Relaxed structures from a DFT study of an O vacancy near the interface of SiO2 on Si3N4

They can include metastable forms and reference structures, such as a clean host or a free molecule. Learned potentials proposed many of the starting structures, and made any amorphous part.

A periodic cell (H22N162O149Si194), relaxed in HSE06:
527
Lattice="11.3 11.3 0 -11.3 11.3 0 0.0291 0.0511 25.4063" pbc="T T T"
O -5.001 10.146 0.137
O 6.283 10.128 0.146
Si 1.085 7.873 0.187
Si -4.43 8.628 0.254
Si 6.843 8.604 0.254
Si -8.085 9.734 0.307
O -0.801 10.59 0.324
O 10.487 10.587 0.325
O -2.32 5.917 0.357
Si 3.208 9.726 0.351
O -2.279 17.201 0.368
N 1.79 17.781 0.356
N -0.586 19.176 0.448
N -0.593 7.876 0.474
Si -1.663 2.252 0.663
Si -1.663 13.569 0.702
O -0.193 2.934 0.831
O 4.995 5.904 0.829
N -7.11 8.374 0.815
O 4.991 17.227 0.803
N 4.151 8.341 0.857
N 1.664 9.328 0.936
N 1.675 20.576 0.879
Si 1.172 2.017 1.026
O -0.212 14.263 0.952
Si 3.549 3.89 1.145
N -7.521 11.15 1.081
N 3.789 11.154 1.106
Si 1.157 13.337 1.074
Si -5.154 16.113 1.112
Si 6.123 16.103 1.09
N -2.982 3.108 1.275
Si -5.788 10.923 1.278
Si 5.516 10.912 1.295
N -2.995 14.412 1.301
Si 3.483 15.14 1.339
Si -1.317 6.634 1.409
Si -1.289 17.922 1.423
O 2.572 2.634 1.536
N 6.286 12.338 1.626
N -5.036 12.357 1.605
O 2.559 13.855 1.695
N 5.093 14.817 1.732
Si 1.508 6.324 1.825
N -4.679 7.965 1.837
N 6.62 7.965 1.845
N -2.036 12.187 1.824
N 9.29 12.196 1.831
N -6.207 14.853 1.77
N -0.074 5.559 1.933
Si -0.682 11.143 1.879
Si 10.641 11.146 1.875
N -0.091 16.82 2.017
Si 1.528 17.445 1.979
N 2.685 5.066 2.074
Si -3.528 12.91 2.072
Si 7.792 12.911 2.067
N 0.697 0.912 2.209
N 0.676 12.199 2.225
N 2.722 16.277 2.346
N -4.185 5.287 2.426
Si -6.268 8.427 2.377
Si 5.026 8.422 2.386
N -4.162 16.595 2.447
Si 1.3 9.26 2.622
Si 1.308 20.505 2.577
Si -5.787 13.476 2.717
Si 5.537 13.463 2.727
Si -3.24 3.908 2.785
N -6.092 10.067 2.794
N 5.216 10.063 2.813
Si -3.256 15.198 2.817
N -2.158 7.103 2.907
N -0.331 9.819 2.886
Si -7.541 11.027 2.874
Si 3.774 11.036 2.9
N -2.144 18.425 2.906
H -1.024 20.383 2.942
N -0.308 21.096 2.855
Si -3.908 6.925 2.959
H -1.027 9.089 2.977
Si -3.9 18.237 2.964
N 1.459 7.614 3.104
N 1.477 18.857 3.084
Si -0.283 4.654 3.388
N -4.223 13.848 3.413
N 7.102 13.862 3.4
H 3.601 6.937 3.5
N -8.916 10.202 3.506
N 2.399 10.226 3.545
Si -0.314 15.927 3.468
H 3.624 18.202 3.479
N 0.924 3.46 3.62
Si 2.432 4.298 3.639
N -7 12.567 3.604
N 4.326 12.582 3.645
N -1.775 3.879 3.703
N -6.896 7.503 3.695
N 4.404 7.508 3.705
N 0.883 14.736 3.749
N -1.801 15.153 3.749
Si 0.721 1.738 3.806
Si 0.714 13.005 3.838
Si 2.386 15.549 3.856
H -1.574 1.853 4.053
H -1.565 13.185 4.105
N -0.814 1.332 4.455
Si -1.634 6.706 4.532
N -0.828 12.599 4.462
Si -1.642 18.025 4.538
N 2.454 5.686 4.594
N -0.121 5.993 4.61
N -4.473 7.372 4.585
N 6.829 7.386 4.586
Si 1.357 6.923 4.687
N 2.417 16.978 4.736
N -0.135 17.307 4.652
Si 1.346 18.229 4.729
N 3.453 3.552 4.836
N -9.345 12.471 4.888
N 1.966 12.464 4.922
N 3.439 14.837 5.001
N -2.85 5.546 5.117
Si -9.41 10.744 5.087
Si 1.903 10.741 5.124
Si -7.78 13.195 5.052
Si 3.535 13.174 5.112
N -2.857 16.861 5.118
Si -6.056 7.215 5.162
Si 5.246 7.211 5.159
H -3.872 13.763 5.197
H 7.426 13.773 5.191
Si -2.238 4.014 5.429
Si -2.264 15.327 5.462
N 0.334 10.426 5.683
N 0.325 21.731 5.663
N -2.027 7.771 5.845
Si -1.011 11.615 5.783
Si 10.288 11.631 5.771
N -2.036 19.084 5.848
Si 3.3 4.98 5.851
Si -3.506 6.84 5.92
N 8.076 14.016 5.946
Si -3.515 18.152 5.923
N 4.856 5.664 5.999
N -3.229 14.014 5.959
Si 3.312 16.299 5.964
N 4.869 16.977 6.023
N 1.883 7.668 6.187
N -8.234 10.159 6.225
N 1.861 19.008 6.215
H -0.383 4.939 6.329
N 3.067 10.141 6.263
N -2.372 10.681 6.268
N 8.925 10.694 6.262
H -5.758 10.706 6.388
H 5.552 10.666 6.43
H -0.452 16.314 6.374
N -6.235 8.29 6.55
N -1.086 4.272 6.623
N 5.066 8.275 6.555
N -7.136 12.872 6.645
N 4.184 12.834 6.689
N -1.123 15.612 6.66
Si -7.944 8.541 6.793
Si 3.357 8.513 6.791
Si -2.002 9.082 6.885
Si -7.03 11.164 6.94
Si -2.007 20.394 6.884
Si 4.282 11.13 6.979
N -0.57 0.856 7.316
N 2.277 5.14 7.289
N -0.574 12.153 7.328
N -4.296 6.559 7.394
Si 0.351 10.644 7.388
N 2.287 16.476 7.375
Si -5.524 16.574 7.414
Si 5.797 16.575 7.429
N -4.309 17.854 7.391
Si 0.351 21.943 7.369
Si -3.828 13.795 7.545
Si 7.477 13.795 7.536
N -5.234 14.85 7.637
N 6.069 14.847 7.643
Si 1.846 6.765 7.706
N -3.604 9.164 7.728
N 7.691 9.168 7.724
Si -3.317 10.897 7.736
Si 7.978 10.901 7.734
Si 1.838 18.1 7.74
Si -4.971 8.141 7.841
Si 6.325 8.138 7.843
N -0.539 9.282 7.947
N -4.503 12.173 7.901
N 6.798 12.177 7.913
N -0.542 20.588 7.942
N -9.669 11.507 8.13
N 1.629 11.512 8.148
Si 4.684 13.849 8.087
Si -6.619 13.855 8.065
Si -1.033 3.79 8.223
Si -1.044 15.099 8.248
N 0.599 3.153 8.269
N 3.169 7.668 8.315
N 0.59 14.461 8.276
N 3.173 19 8.322
Si 0.538 1.494 8.406
Si 0.533 12.798 8.416
N -2.365 2.719 8.495
N -2.372 14.021 8.506
Si 1.974 4.065 8.588
Si 1.963 15.367 8.629
N 4.217 10.848 8.706
N -7.087 10.861 8.669
N 4.897 5.537 8.841
N 4.91 16.844 8.847
N 0.596 6.94 8.908
N -8.025 14.389 8.866
N 3.271 14.389 8.879
N 0.59 18.257 8.938
N -2.427 11.166 9.179
N 8.878 11.16 9.174
Si -5.637 11.675 9.215
Si 5.667 11.675 9.236
Si 0.255 8.59 9.281
Si 0.239 19.909 9.292
Si 4.302 7.011 9.435
Si -8.705 10.972 9.417
Si 2.595 10.97 9.432
Si 4.305 18.319 9.433
N 5.619 8.145 9.458
N -5.678 8.151 9.455
N -1.067 4.86 9.565
Si -1.891 12.76 9.574
Si 9.412 12.756 9.565
N -1.074 16.165 9.59
H -6.013 16.282 9.592
H 5.282 16.289 9.607
N -6.2 13.163 9.689
N 5.098 13.162 9.709
N 1.702 9.54 9.856
N 1.692 20.853 9.856
N -0.209 1.263 9.962
N -0.213 12.569 9.973
H -1.907 4.819 10.12
N 1.737 4.847 10.122
H -1.922 16.142 10.135
Si 0.262 5.739 10.175
N 1.714 16.137 10.16
Si 0.253 17.046 10.197
N 6.47 10.645 10.293
N -4.838 10.656 10.287
Si -7.731 13.597 10.396
Si 3.563 13.595 10.411
Si -3.252 11.185 10.666
Si 8.057 11.175 10.665
N -8.888 12.295 10.653
N 2.408 12.292 10.669
Si -5.425 9.142 10.831
Si 5.875 9.133 10.838
N -0.383 8.665 10.874
N -0.393 19.983 10.887
N 3.882 6.488 11.035
H -2.494 7.028 11.026
N -2.859 12.88 10.97
N 8.445 12.871 10.963
N 3.87 17.793 11.027
H -2.494 18.334 11.024
Si 2.939 5.02 11.329
Si 2.932 16.324 11.344
Si 0.655 0.856 11.359
Si 0.65 12.156 11.371
Si 1.179 9.203 11.451
Si 1.178 20.511 11.454
N -7.627 14.771 11.7
N 3.662 14.773 11.708
N -0.118 6.241 11.819
Si -1.317 7.524 11.751
N -0.125 17.556 11.835
Si -1.326 18.835 11.76
O -4.239 8.747 11.905
O 7.057 8.733 11.916
N -6.816 9.166 11.907
N 4.484 9.157 11.916
N -2.59 10.761 12.22
N 8.708 10.755 12.223
Si -7.53 7.636 12.309
Si 3.773 7.627 12.321
N -10.342 10.676 12.264
N 0.946 10.666 12.265
N 2.046 8.009 12.393
N 2.045 19.319 12.393
Si -2.218 12.473 12.48
Si 9.082 12.468 12.475
N -0.512 1.584 12.584
N -0.513 12.889 12.599
O 2.237 5.406 12.758
O 2.241 16.722 12.775
Si 1.161 6.608 12.919
O 5.59 16.03 12.939
Si 1.16 17.919 12.926
Si -3.851 9.936 12.985
Si 7.447 9.928 12.993
N 6.094 11.049 13.028
N -5.202 11.056 13.024
O -5.708 16.02 12.99
N -1.681 8.147 13.306
Si -6.673 10.233 13.306
Si 4.619 10.228 13.31
Si -6.795 14.815 13.258
Si 4.515 14.823 13.251
N -1.712 19.445 13.315
H -1.113 8.963 13.508
O -8.022 11.11 13.509
O 3.266 11.1 13.51
H -1.135 20.251 13.531
O 8.032 12.945 13.643
O -5.912 13.522 13.597
O 5.399 13.528 13.576
N -6.643 7.053 13.749
O -3.266 12.949 13.653
N 4.646 7.047 13.777
Si -9.583 10.742 13.782
Si 1.703 10.734 13.786
Si -5.295 5.958 13.908
O -3.847 6.745 13.877
Si -4.789 12.441 13.944
Si 6.509 12.44 13.937
Si -5.322 17.241 13.975
O -3.866 18.017 13.966
Si 0.097 1.86 14.131
Si 0.104 13.171 14.145
O 1.113 3.102 14.245
O 1.143 14.397 14.239
O 0.852 6.872 14.503
Si -2.885 7.931 14.502
O 0.842 18.191 14.505
Si -2.897 19.228 14.531
O 3.558 3.704 14.607
N -3.717 9.436 14.632
N 7.57 9.434 14.645
O -10.342 11.876 14.607
O 0.943 11.868 14.612
O 3.583 15.002 14.612
O 1.5 9.421 14.675
O 1.515 20.732 14.674
N -6.435 9.544 14.893
N 4.854 9.545 14.9
O -1.094 2.051 15.184
Si -6.777 7.919 15.239
O -1.071 13.404 15.211
O -5.101 5.162 15.316
Si 4.514 7.925 15.262
Si 2.211 3.286 15.433
Si 2.232 14.588 15.437
O -5.192 16.454 15.406
Si 1.526 8.017 15.455
O -4.886 11.826 15.458
O 6.403 11.834 15.454
Si 1.534 19.327 15.451
Si -4.994 10.188 15.615
Si 6.291 10.197 15.62
O 3.045 7.643 15.846
O 3.053 18.941 15.825
O -2.198 7.751 15.951
O -2.169 19.072 15.964
O -5.669 7.396 16.329
O -8.904 13.176 16.268
O 2.377 13.176 16.277
O 5.615 7.409 16.371
O 1.527 4.369 16.482
O 1.572 15.701 16.468
Si -4.974 5.964 16.708
Si -1.094 1.95 16.785
O -0.798 5.81 16.839
Si -1.067 13.295 16.814
O -0.781 17.094 16.826
Si -4.98 17.288 16.772
O 0.815 8.229 16.883
O 0.821 19.541 16.876
Si -2.014 6.792 17.235
O -5.105 9.967 17.232
O 6.16 9.977 17.232
O 8.73 12.81 17.191
O -2.58 12.974 17.212
Si -1.984 18.089 17.229
O 0.069 0.965 17.299
O -3.484 6.093 17.334
O 0.048 12.236 17.296
O -3.459 17.397 17.313
O -0.77 3.364 17.447
Si 0.18 4.651 17.384
Si -9.629 12.189 17.384
Si 1.658 12.182 17.4
Si 0.246 15.984 17.399
O -9.352 10.572 17.502
O 1.946 10.559 17.517
O -0.652 14.665 17.514
O 5.464 16.414 17.734
O -5.767 16.512 17.924
Si 1.199 9.228 18.114
Si 1.2 20.542 18.105
O -6.625 14.103 18.324
O 4.665 14.088 18.384
Si -5.438 10.773 18.602
Si 5.818 10.76 18.614
Si -3.333 13.125 18.62
Si 7.952 13.072 18.571
O 7.261 14.536 18.596
O -1.663 7.506 18.66
O -0.223 9.678 18.745
O -6.902 11.464 18.712
O -4.459 12.02 18.713
O 6.815 11.99 18.745
O -9.033 12.859 18.744
Si 5.788 15.203 18.735
O -1.635 18.79 18.661
O -0.229 20.982 18.738
O 4.365 11.456 18.753
O 2.245 12.854 18.754
O -4.063 14.573 18.789
Si -5.553 15.209 18.833
O 0.528 5.011 18.908
O 0.598 16.407 18.903
Si -7.457 12.935 19.078
Si 3.814 12.933 19.139
O 2.048 8.346 19.222
O 2.076 19.693 19.198
Si -1.339 8.831 19.558
Si -1.337 20.122 19.555
O -2.236 12.776 19.742
O 9.019 12.785 19.741
O 8.532 9.523 19.791
O -2.749 9.572 19.785
O 6.005 9.802 19.912
O -5.265 9.857 19.931
O 5.731 15.931 20.168
O 3.825 17.869 20.217
O -5.857 15.757 20.33
O 3.696 6.463 20.359
Si 0.667 4.919 20.502
Si 2.384 7.439 20.543
Si 0.737 16.265 20.504
Si 2.491 18.769 20.485
O -7.337 13.417 20.631
O 1.854 3.819 20.714
O 3.917 13.399 20.68
O 1.839 15.105 20.724
O 1.184 6.398 20.939
Si -3.937 9.839 20.868
Si 7.326 9.787 20.856
O 1.307 17.734 20.936
O -0.712 8.72 21.06
Si 4.829 16.913 21.081
O -0.707 20.029 21.059
Si 4.72 5.575 21.225
O -0.674 4.435 21.306
Si 8.917 12.245 21.262
Si -2.313 12.265 21.277
O -0.649 15.832 21.284
Si 3.037 3.087 21.493
O -3.629 11.314 21.515
O 7.627 11.265 21.503
Si 3.13 14.536 21.513
O -1.052 11.327 21.64
O 10.201 11.336 21.619
O 2.856 19.762 21.722
O 2.764 8.399 21.778
O 5.765 6.426 22.048
O -5.521 6.532 21.982
O 7.181 8.645 21.994
O -4.051 8.7 22.009
O 3.99 15.836 21.958
O -2.325 13.687 22.056
O 8.884 13.653 22.071
Si -0.487 21.237 22.149
O 3.825 4.461 22.245
Si -0.485 9.907 22.178
O 1.089 21.558 22.376
Si -1.322 3.48 22.492
O 1.075 10.155 22.497
Si -1.254 14.846 22.468
O -8.777 13.468 22.677
O 2.66 13.762 22.823
Si -4.5 7.393 22.881
Si 6.764 7.37 22.928
O -0.1 2.584 23.036
Si -9.132 9.206 22.971
O -0.008 13.989 23.007
Si 2.142 9.089 23.098
O -3.226 6.463 23.267
O -3.23 17.778 23.291
O -1.235 9.408 23.508
O -1.195 20.743 23.508
Si 1.356 2.699 23.659
O -2 4.304 23.704
Si 1.412 14.247 23.694
O -1.976 15.633 23.686
O 1.636 4.332 23.752
O 1.455 15.925 23.755
O 1.261 19.447 23.801
Si 3.147 4.976 23.864
O 1.278 8.041 23.989
O 3.673 17.849 24.02
N 3.526 6.527 24.05
O -8.095 9.83 24.06
O 3.204 9.791 24.108
Si -2.991 5.357 24.442
N -5.185 7.781 24.402
N 6.075 7.757 24.432
Si -2.968 16.661 24.451
Si 2.537 16.81 24.595
H -1.754 13.145 24.733
H 9.482 13.088 24.717
O 1.489 1.679 24.893
O 3.764 3.935 24.942
O 1.507 13.2 24.923
O -4.399 4.76 25.021
O -4.372 16.065 25.039
Si 4.615 7.12 25.143
Si -6.596 7.169 25.145
Si -1.334 9.256 25.108
Si -1.363 20.563 25.102
O 3.347 15.542 25.198
O -2.857 8.89 25.399
O 8.421 8.875 25.365
Si 1.067 19.298 25.394
